Relaxed structures from a DFT study of the bcc Mo(110) / 12.5 S atoms per nm² / bcc Mo(110) junction

They can include metastable forms and reference structures, such as a clean host or a free molecule. Learned potentials proposed many of the starting structures, and made any amorphous part.

The stack (Mo77S7), relaxed in r2SCAN under constraints:
84
Lattice="7.7178 0 0 2.5726 7.2764 0 0 0 36" pbc="T T F"
Mo 3.859 0 6.5
Mo 1.286 0.91 6.5
Mo 6.431 1.819 6.5
Mo 3.859 2.729 6.5
Mo 1.286 3.638 6.5
Mo 6.431 4.548 6.5
Mo 3.859 5.457 6.5
Mo 9.004 6.367 6.5
Mo 0 0 8.728
Mo 5.145 0.91 8.728
Mo 2.573 1.819 8.728
Mo 7.718 2.729 8.728
Mo 5.145 3.638 8.728
Mo 2.573 4.548 8.728
Mo 7.718 5.457 8.728
Mo 5.145 6.367 8.728
Mo 1.282 0.91 10.935
Mo 3.86 2.726 10.936
Mo 6.427 4.541 10.942
Mo 9.006 6.365 10.941
Mo 3.853 0.007 10.978
Mo 6.431 1.817 10.96
Mo 1.295 3.629 10.965
Mo 3.865 5.456 10.963
Mo 5.162 0.933 13.148
Mo 2.556 4.505 13.137
Mo 7.754 2.736 13.156
Mo 5.174 3.628 13.219
Mo 7.699 5.477 13.194
Mo 5.105 6.369 13.15
Mo 2.573 7.264 13.202
Mo 2.6 1.788 13.277
Mo 8.885 6.522 15.237
Mo 6.278 4.738 15.271
Mo 3.691 5.272 15.323
Mo 1.355 0.793 15.441
Mo 6.698 1.941 15.38
Mo 3.907 2.519 15.407
Mo 9.005 3.682 15.509
S 5.184 0.744 16.765
S 5.03 6.318 17.01
S 2.284 2.235 17.148
S 7.197 3.559 17.111
S 2.006 5.373 17.15
S 4.567 3.305 18.759
Mo 8.898 3.828 18.841
Mo 1.37 0.865 18.913
Mo 6.592 2.036 18.894
Mo 3.577 5.443 18.943
Mo 6.383 4.93 18.97
Mo 8.778 6.715 18.951
S 3.765 0.118 19.423
Mo 7.61 0.111 21.081
Mo 2.453 1.981 21.127
Mo 7.636 2.84 21.118
Mo 5.035 3.744 21.066
Mo 7.635 5.552 21.146
Mo 5.038 1.028 21.207
Mo 2.43 4.676 21.181
Mo 5.023 6.473 21.169
Mo 1.212 1.056 23.342
Mo 3.772 0.131 23.381
Mo 6.352 1.967 23.372
Mo 3.771 2.866 23.377
Mo 8.906 3.777 23.366
Mo 6.34 4.68 23.375
Mo 3.76 5.579 23.373
Mo 8.927 6.523 23.386
Mo 7.624 0.134 25.595
Mo 5.051 1.044 25.595
Mo 2.479 1.953 25.595
Mo 7.624 2.863 25.595
Mo 5.051 3.773 25.595
Mo 2.479 4.682 25.595
Mo 7.624 5.592 25.595
Mo 5.051 6.501 25.595
Mo 3.765 0.134 27.823
Mo 1.192 1.044 27.823
Mo 6.338 1.953 27.823
Mo 3.765 2.863 27.823
Mo 8.91 3.773 27.823
Mo 6.338 4.682 27.823
Mo 3.765 5.592 27.823
Mo 8.91 6.501 27.823

The stack (Mo76S7), relaxed in r2SCAN under constraints:
83
Lattice="7.7178 0 0 2.5726 7.2764 0 0 0 36" pbc="T T F"
Mo 3.859 0 6.5
Mo 1.286 0.91 6.5
Mo 6.431 1.819 6.5
Mo 3.859 2.729 6.5
Mo 1.286 3.638 6.5
Mo 6.431 4.548 6.5
Mo 3.859 5.457 6.5
Mo 9.004 6.367 6.5
Mo 0 0 8.728
Mo 5.145 0.91 8.728
Mo 2.573 1.819 8.728
Mo 7.718 2.729 8.728
Mo 5.145 3.638 8.728
Mo 2.573 4.548 8.728
Mo 7.718 5.457 8.728
Mo 5.145 6.367 8.728
Mo 3.842 0 10.92
Mo 6.424 1.81 10.94
Mo 1.3 3.631 10.934
Mo 3.873 5.459 10.928
Mo 1.267 0.906 10.963
Mo 3.872 2.726 10.974
Mo 6.449 4.544 10.974
Mo 8.991 6.352 10.982
Mo 5.157 6.362 13.119
Mo 5.099 0.858 13.191
Mo 2.542 1.818 13.164
Mo 7.716 2.725 13.178
Mo 5.175 3.647 13.203
Mo 2.635 4.591 13.166
Mo 7.727 5.492 13.179
Mo 2.568 7.251 13.196
S 6.198 1.904 14.992
S 1.447 3.691 14.999
Mo 3.797 2.681 15.296
Mo 4.019 5.678 15.308
Mo 6.192 7.119 15.329
Mo 1.076 1.226 15.528
S 4.678 4.2 17.131
S 2.799 6.761 17.103
S 2.98 1.295 17.167
S 7.379 5.993 17.16
S 7.761 2.662 17.442
Mo 6.437 4.478 18.821
Mo 1.214 0.973 18.916
Mo 3.863 2.741 18.987
Mo 3.803 5.475 19.039
Mo 8.964 6.352 18.962
Mo 6.422 7.27 19.049
Mo 6.361 1.806 19.195
Mo 9.003 3.681 19.204
Mo 5.124 6.353 21.132
Mo 5.087 0.883 21.248
Mo 2.545 1.818 21.244
Mo 7.684 2.737 21.247
Mo 5.111 3.641 21.243
Mo 7.701 0.008 21.253
Mo 2.576 4.583 21.251
Mo 7.688 5.46 21.254
Mo 1.262 0.905 23.443
Mo 6.399 4.557 23.446
Mo 3.831 0.004 23.469
Mo 6.404 1.823 23.482
Mo 3.831 2.73 23.469
Mo 8.978 3.639 23.481
Mo 3.832 5.459 23.47
Mo 8.976 6.369 23.472
Mo 7.69 0.002 25.696
Mo 5.118 0.912 25.696
Mo 2.545 1.821 25.696
Mo 7.69 2.731 25.696
Mo 5.118 3.641 25.696
Mo 2.545 4.55 25.696
Mo 7.69 5.46 25.696
Mo 5.118 6.369 25.696
Mo 3.831 0.002 27.924
Mo 1.259 0.912 27.924
Mo 6.404 1.821 27.924
Mo 3.831 2.731 27.924
Mo 8.977 3.641 27.924
Mo 6.404 4.55 27.924
Mo 3.831 5.46 27.924
Mo 8.977 6.369 27.924

One of the parted halves (Mo40S4), relaxed in r2SCAN with the first 16 atoms held:
44
Lattice="7.7178 0 0 2.5726 7.2764 0 0 0 36" pbc="T T F"
Mo 3.859 0 6.5
Mo 1.286 0.91 6.5
Mo 6.431 1.819 6.5
Mo 3.859 2.729 6.5
Mo 1.286 3.638 6.5
Mo 6.431 4.548 6.5
Mo 3.859 5.457 6.5
Mo 9.004 6.367 6.5
Mo 0 0 8.728
Mo 5.145 0.91 8.728
Mo 2.573 1.819 8.728
Mo 7.718 2.729 8.728
Mo 5.145 3.638 8.728
Mo 2.573 4.548 8.728
Mo 7.718 5.457 8.728
Mo 5.145 6.367 8.728
Mo 1.284 0.914 10.937
Mo 3.861 2.725 10.937
Mo 6.429 4.552 10.937
Mo 9.006 6.363 10.937
Mo 3.859 0 10.977
Mo 6.431 1.819 10.977
Mo 1.286 3.638 10.977
Mo 3.859 5.457 10.977
Mo 5.162 0.886 13.143
Mo 7.7 2.752 13.142
Mo 2.589 4.524 13.142
Mo 5.127 6.39 13.143
Mo 0 0 13.233
Mo 2.573 1.819 13.232
Mo 5.145 3.638 13.233
Mo 7.718 5.457 13.232
Mo 3.858 0 15.403
Mo 1.283 0.914 15.389
Mo 6.431 1.818 15.405
Mo 3.861 2.725 15.388
Mo 1.286 3.638 15.402
Mo 6.429 4.552 15.389
Mo 3.859 5.457 15.405
Mo 9.006 6.363 15.389
S 5.458 0.465 17.136
S 7.404 3.172 17.135
S 2.886 4.103 17.136
S 4.831 6.811 17.135

One of the parted halves (Mo39S3), relaxed in r2SCAN with the first 16 atoms held:
42
Lattice="7.7178 0 0 2.5726 7.2764 0 0 0 36" pbc="T T F"
Mo 3.592 0.379 26.191
Mo 1.02 1.288 26.191
Mo 6.165 2.198 26.191
Mo 3.592 3.107 26.191
Mo 8.737 4.017 26.191
Mo 6.165 4.926 26.191
Mo 3.592 5.836 26.191
Mo 8.737 6.745 26.191
Mo 7.451 0.379 28.419
Mo 4.879 1.288 28.419
Mo 2.306 2.198 28.419
Mo 7.451 3.107 28.419
Mo 4.879 4.017 28.419
Mo 2.306 4.926 28.419
Mo 7.451 5.836 28.419
Mo 4.879 6.745 28.419
S 1.391 3.686 17.843
S 3.614 0.53 17.908
S 5.587 4.472 19.187
Mo 2.33 2.132 19.495
Mo 7.578 6.047 19.467
Mo 7.519 0.43 19.642
Mo 5.077 1.415 19.628
Mo 7.501 3.063 19.567
Mo 2.344 5.058 19.602
Mo 4.799 6.756 19.606
Mo 6.139 4.905 21.621
Mo 3.592 0.369 21.706
Mo 1.025 1.289 21.737
Mo 3.571 3.094 21.716
Mo 8.737 4.023 21.671
Mo 8.712 6.749 21.721
Mo 6.16 2.19 21.829
Mo 3.562 5.826 21.814
Mo 2.326 2.215 23.937
Mo 7.449 5.83 23.949
Mo 4.897 6.745 23.949
Mo 7.463 0.385 24.005
Mo 4.889 1.287 23.977
Mo 7.463 3.122 23.954
Mo 4.887 4.021 23.98
Mo 2.308 4.943 23.965

One of the parted halves (Mo47S4), relaxed in r2SCAN with the first 16 atoms held:
51
Lattice="7.7178 0 0 2.5726 7.2764 0 0 0 36" pbc="T T F"
Mo 3.859 0 6.5
Mo 1.286 0.91 6.5
Mo 6.431 1.819 6.5
Mo 3.859 2.729 6.5
Mo 1.286 3.638 6.5
Mo 6.431 4.548 6.5
Mo 3.859 5.457 6.5
Mo 9.004 6.367 6.5
Mo 0 0 8.728
Mo 5.145 0.91 8.728
Mo 2.573 1.819 8.728
Mo 7.718 2.729 8.728
Mo 5.145 3.638 8.728
Mo 2.573 4.548 8.728
Mo 7.718 5.457 8.728
Mo 5.145 6.367 8.728
Mo 6.428 1.819 10.946
Mo 3.859 5.452 10.94
Mo 3.854 0.005 10.96
Mo 1.283 0.906 10.965
Mo 3.853 2.727 10.967
Mo 8.999 3.631 10.961
Mo 6.427 4.547 10.967
Mo 9.001 6.362 10.957
Mo 7.718 0.013 13.153
Mo 5.154 0.901 13.187
Mo 2.589 1.83 13.207
Mo 7.709 2.741 13.2
Mo 5.152 3.63 13.173
Mo 2.564 4.551 13.186
Mo 7.705 5.459 13.187
Mo 5.153 6.364 13.206
Mo 3.863 5.453 15.292
Mo 1.278 0.939 15.418
Mo 6.415 1.784 15.387
Mo 3.861 2.693 15.438
Mo 9.008 3.672 15.406
Mo 8.979 6.359 15.427
Mo 6.411 7.272 15.442
Mo 6.425 4.51 15.546
Mo 2.731 4.645 17.457
Mo 2.509 1.873 17.621
Mo 7.652 2.634 17.622
Mo 5.145 6.46 17.551
Mo 2.652 7.257 17.567
Mo 5.252 0.861 17.66
Mo 7.945 5.464 17.681
S 5.792 4.205 17.956
S 1.481 3.695 19.245
S 3.509 0.479 19.341
S 6.866 1.189 19.415

One of the parted halves (Mo32S3), relaxed in r2SCAN with the first 16 atoms held:
35
Lattice="7.7178 0 0 2.5726 7.2764 0 0 0 36" pbc="T T F"
Mo 3.592 0.379 26.191
Mo 1.02 1.288 26.191
Mo 6.165 2.198 26.191
Mo 3.592 3.107 26.191
Mo 8.737 4.017 26.191
Mo 6.165 4.926 26.191
Mo 3.592 5.836 26.191
Mo 8.737 6.745 26.191
Mo 7.451 0.379 28.419
Mo 4.879 1.288 28.419
Mo 2.306 2.198 28.419
Mo 7.451 3.107 28.419
Mo 4.879 4.017 28.419
Mo 2.306 4.926 28.419
Mo 7.451 5.836 28.419
Mo 4.879 6.745 28.419
S 7.871 2.512 20.015
S 4.455 4.421 20.031
S 7.214 6.374 20.029
Mo 6.164 2.184 21.723
Mo 8.744 4.012 21.722
Mo 6.165 4.937 21.721
Mo 3.59 0.437 21.791
Mo 1.065 1.229 21.814
Mo 3.618 3.082 21.823
Mo 3.536 5.854 21.792
Mo 8.759 6.722 21.821
Mo 7.446 3.114 23.899
Mo 4.902 6.715 23.947
Mo 7.464 0.397 23.983
Mo 4.865 1.282 23.974
Mo 2.285 2.193 23.983
Mo 4.87 3.993 23.966
Mo 2.317 4.939 23.973
Mo 7.477 5.839 23.964

One of the parted halves (Mo40S3), relaxed in r2SCAN with the first 16 atoms held:
43
Lattice="7.7178 0 0 2.5726 7.2764 0 0 0 36" pbc="T T F"
Mo 3.859 0 6.5
Mo 1.286 0.91 6.5
Mo 6.431 1.819 6.5
Mo 3.859 2.729 6.5
Mo 1.286 3.638 6.5
Mo 6.431 4.548 6.5
Mo 3.859 5.457 6.5
Mo 9.004 6.367 6.5
Mo 0 0 8.728
Mo 5.145 0.91 8.728
Mo 2.573 1.819 8.728
Mo 7.718 2.729 8.728
Mo 5.145 3.638 8.728
Mo 2.573 4.548 8.728
Mo 7.718 5.457 8.728
Mo 5.145 6.367 8.728
Mo 1.288 0.914 10.95
Mo 1.286 3.636 10.946
Mo 9 6.367 10.949
Mo 6.432 7.274 10.945
Mo 6.435 1.812 10.965
Mo 3.864 2.724 10.963
Mo 6.435 4.543 10.963
Mo 3.858 5.455 10.975
Mo 7.708 0.011 13.221
Mo 5.145 0.89 13.213
Mo 2.599 1.828 13.164
Mo 7.732 2.724 13.211
Mo 5.172 3.597 13.237
Mo 2.588 4.563 13.166
Mo 7.7 5.434 13.164
Mo 5.125 6.355 13.166
Mo 1.357 0.919 15.323
Mo 3.785 2.793 15.349
Mo 8.968 6.296 15.332
Mo 1.282 3.574 15.354
Mo 6.388 4.632 15.353
Mo 3.871 5.449 15.353
Mo 6.497 7.261 15.359
Mo 6.493 1.744 15.581
S 4.59 1.44 17.141
S 7.409 3.433 17.145
S 2.756 7.019 17.055

One of the parted halves (Mo40S4), relaxed in r2SCAN with the first 16 atoms held:
44
Lattice="7.7178 0 0 2.5726 7.2764 0 0 0 36" pbc="T T F"
Mo 3.859 0 6.5
Mo 1.286 0.91 6.5
Mo 6.431 1.819 6.5
Mo 3.859 2.729 6.5
Mo 1.286 3.638 6.5
Mo 6.431 4.548 6.5
Mo 3.859 5.457 6.5
Mo 9.004 6.367 6.5
Mo 0 0 8.728
Mo 5.145 0.91 8.728
Mo 2.573 1.819 8.728
Mo 7.718 2.729 8.728
Mo 5.145 3.638 8.728
Mo 2.573 4.548 8.728
Mo 7.718 5.457 8.728
Mo 5.145 6.367 8.728
Mo 3.856 0.004 10.937
Mo 6.434 1.815 10.937
Mo 9.002 3.642 10.937
Mo 3.861 5.453 10.937
Mo 1.286 0.91 10.977
Mo 3.859 2.729 10.977
Mo 6.432 4.548 10.977
Mo 9.004 6.367 10.977
Mo 2.555 1.843 13.143
Mo 5.163 3.615 13.143
Mo 7.701 5.481 13.142
Mo 2.59 7.253 13.142
Mo 5.145 0.91 13.232
Mo 7.717 2.729 13.233
Mo 2.572 4.548 13.232
Mo 5.145 6.367 13.233
Mo 3.856 0.004 15.388
Mo 1.286 0.91 15.405
Mo 6.433 1.815 15.388
Mo 3.859 2.729 15.403
Mo 9.002 3.643 15.389
Mo 6.431 4.548 15.405
Mo 3.861 5.454 15.388
Mo 9.004 6.367 15.402
S 2.26 2.263 17.136
S 5.458 3.195 17.135
S 7.404 5.902 17.135
S 2.886 6.833 17.135

One of the parted halves (Mo39S3), relaxed in r2SCAN with the first 16 atoms held:
42
Lattice="7.7178 0 0 2.5726 7.2764 0 0 0 36" pbc="T T F"
Mo 3.592 0.379 26.191
Mo 1.02 1.288 26.191
Mo 6.165 2.198 26.191
Mo 3.592 3.107 26.191
Mo 8.737 4.017 26.191
Mo 6.165 4.926 26.191
Mo 3.592 5.836 26.191
Mo 8.737 6.745 26.191
Mo 7.451 0.379 28.419
Mo 4.879 1.288 28.419
Mo 2.306 2.198 28.419
Mo 7.451 3.107 28.419
Mo 4.879 4.017 28.419
Mo 2.306 4.926 28.419
Mo 7.451 5.836 28.419
Mo 4.879 6.745 28.419
S 1.386 3.694 17.843
S 3.611 0.538 17.905
S 5.586 4.476 19.189
Mo 2.329 2.137 19.494
Mo 7.581 6.045 19.465
Mo 7.52 0.434 19.64
Mo 5.074 1.411 19.629
Mo 7.5 3.066 19.568
Mo 2.347 5.06 19.603
Mo 4.8 6.76 19.605
Mo 6.138 4.907 21.62
Mo 3.593 0.371 21.705
Mo 1.025 1.29 21.737
Mo 3.571 3.096 21.717
Mo 8.737 4.025 21.671
Mo 8.713 6.748 21.72
Mo 6.161 2.191 21.828
Mo 3.563 5.828 21.814
Mo 2.326 2.216 23.937
Mo 7.449 5.831 23.949
Mo 4.897 6.746 23.949
Mo 7.463 0.386 24.005
Mo 4.89 1.288 23.976
Mo 7.463 3.123 23.954
Mo 4.887 4.021 23.98
Mo 2.308 4.944 23.965

One of the parted halves (Mo40S3), relaxed in r2SCAN with the first 16 atoms held:
43
Lattice="7.7178 0 0 2.5726 7.2764 0 0 0 36" pbc="T T F"
Mo 3.859 0 6.5
Mo 1.286 0.91 6.5
Mo 6.431 1.819 6.5
Mo 3.859 2.729 6.5
Mo 1.286 3.638 6.5
Mo 6.431 4.548 6.5
Mo 3.859 5.457 6.5
Mo 9.004 6.367 6.5
Mo 0 0 8.728
Mo 5.145 0.91 8.728
Mo 2.573 1.819 8.728
Mo 7.718 2.729 8.728
Mo 5.145 3.638 8.728
Mo 2.573 4.548 8.728
Mo 7.718 5.457 8.728
Mo 5.145 6.367 8.728
Mo 1.288 0.914 10.95
Mo 1.286 3.636 10.946
Mo 9 6.367 10.949
Mo 6.432 7.274 10.945
Mo 6.435 1.812 10.965
Mo 3.864 2.724 10.963
Mo 6.435 4.543 10.963
Mo 3.858 5.455 10.975
Mo 7.708 0.011 13.221
Mo 5.146 0.89 13.213
Mo 2.599 1.828 13.164
Mo 7.732 2.724 13.212
Mo 5.172 3.597 13.237
Mo 2.588 4.563 13.166
Mo 7.7 5.434 13.165
Mo 5.126 6.355 13.166
Mo 1.357 0.919 15.324
Mo 3.785 2.793 15.349
Mo 8.968 6.297 15.332
Mo 1.281 3.575 15.354
Mo 6.388 4.633 15.354
Mo 3.871 5.449 15.354
Mo 6.496 7.261 15.359
Mo 6.493 1.744 15.581
S 4.59 1.439 17.142
S 7.409 3.432 17.145
S 2.757 7.018 17.055

One of the parted halves (Mo39S4), relaxed in r2SCAN with the first 16 atoms held:
43
Lattice="7.7178 0 0 2.5726 7.2764 0 0 0 36" pbc="T T F"
Mo 3.592 0.379 26.191
Mo 1.02 1.288 26.191
Mo 6.165 2.198 26.191
Mo 3.592 3.107 26.191
Mo 8.737 4.017 26.191
Mo 6.165 4.926 26.191
Mo 3.592 5.836 26.191
Mo 8.737 6.745 26.191
Mo 7.451 0.379 28.419
Mo 4.879 1.288 28.419
Mo 2.306 2.198 28.419
Mo 7.451 3.107 28.419
Mo 4.879 4.017 28.419
Mo 2.306 4.926 28.419
Mo 7.451 5.836 28.419
Mo 4.879 6.745 28.419
S 3.144 6.458 17.73
S 1.364 3.524 17.806
S 3.725 0.523 17.902
S 5.628 4.432 19.199
Mo 2.349 2.12 19.526
Mo 2.307 5.047 19.487
Mo 7.534 6.047 19.474
Mo 4.767 6.72 19.524
Mo 7.465 0.464 19.58
Mo 7.55 3.087 19.596
Mo 5.026 1.407 19.693
Mo 6.124 4.934 21.61
Mo 3.624 0.374 21.742
Mo 1.047 1.275 21.728
Mo 3.561 3.119 21.715
Mo 8.721 3.996 21.71
Mo 8.719 6.726 21.724
Mo 3.548 5.834 21.767
Mo 6.161 2.199 21.853
Mo 2.326 2.214 23.946
Mo 7.461 3.122 23.948
Mo 4.896 6.743 23.948
Mo 7.47 0.381 23.997
Mo 4.886 1.286 23.969
Mo 4.88 4.029 23.975
Mo 2.308 4.944 23.964
Mo 7.452 5.829 23.963

One of the parted halves (Mo40S2), relaxed in r2SCAN with the first 16 atoms held:
42
Lattice="7.7178 0 0 2.5726 7.2764 0 0 0 36" pbc="T T F"
Mo 3.859 0 6.5
Mo 1.286 0.91 6.5
Mo 6.431 1.819 6.5
Mo 3.859 2.729 6.5
Mo 1.286 3.638 6.5
Mo 6.431 4.548 6.5
Mo 3.859 5.457 6.5
Mo 9.004 6.367 6.5
Mo 0 0 8.728
Mo 5.145 0.91 8.728
Mo 2.573 1.819 8.728
Mo 7.718 2.729 8.728
Mo 5.145 3.638 8.728
Mo 2.573 4.548 8.728
Mo 7.718 5.457 8.728
Mo 5.145 6.367 8.728
Mo 3.859 2.729 10.922
Mo 9.004 6.367 10.922
Mo 3.86 0.002 10.967
Mo 1.286 0.91 10.97
Mo 6.431 1.818 10.967
Mo 1.287 3.64 10.967
Mo 6.431 4.548 10.97
Mo 3.858 5.456 10.967
Mo 5.145 0.91 13.114
Mo 2.572 4.548 13.114
Mo 0.006 0.004 13.227
Mo 2.566 1.816 13.227
Mo 7.718 2.729 13.22
Mo 5.151 3.642 13.227
Mo 7.711 5.454 13.227
Mo 5.145 6.368 13.22
Mo 3.916 0.045 15.336
Mo 6.373 1.777 15.336
Mo 3.858 2.729 15.302
Mo 1.343 3.684 15.336
Mo 3.801 5.414 15.336
Mo 9.004 6.368 15.302
Mo 1.285 0.91 15.472
Mo 6.43 4.549 15.47
S 7.725 2.719 17.059
S 5.145 6.368 17.059

One of the parted halves (Mo39S5), relaxed in r2SCAN with the first 16 atoms held:
44
Lattice="7.7178 0 0 2.5726 7.2764 0 0 0 36" pbc="T T F"
Mo 3.592 0.379 26.191
Mo 1.02 1.288 26.191
Mo 6.165 2.198 26.191
Mo 3.592 3.107 26.191
Mo 8.737 4.017 26.191
Mo 6.165 4.926 26.191
Mo 3.592 5.836 26.191
Mo 8.737 6.745 26.191
Mo 7.451 0.379 28.419
Mo 4.879 1.288 28.419
Mo 2.306 2.198 28.419
Mo 7.451 3.107 28.419
Mo 4.879 4.017 28.419
Mo 2.306 4.926 28.419
Mo 7.451 5.836 28.419
Mo 4.879 6.745 28.419
S 6.599 1.794 17.702
S 1.601 3.424 17.775
S 3.199 6.242 17.763
S 3.681 0.378 18.005
S 5.568 4.364 19.331
Mo 7.588 3.156 19.439
Mo 7.468 0.419 19.501
Mo 5.106 1.6 19.54
Mo 2.227 4.953 19.506
Mo 7.478 6.066 19.536
Mo 2.432 2.04 19.552
Mo 4.715 6.653 19.573
Mo 6.148 4.916 21.643
Mo 1.022 1.295 21.695
Mo 3.579 3.099 21.704
Mo 8.682 6.766 21.692
Mo 3.595 0.365 21.789
Mo 6.166 2.188 21.813
Mo 8.741 4.007 21.757
Mo 3.529 5.829 21.787
Mo 4.884 6.741 23.95
Mo 7.468 0.389 23.986
Mo 4.882 1.288 23.969
Mo 2.328 2.207 23.96
Mo 7.462 3.124 23.953
Mo 4.886 4.022 23.971
Mo 2.299 4.94 23.951
Mo 7.457 5.834 23.992
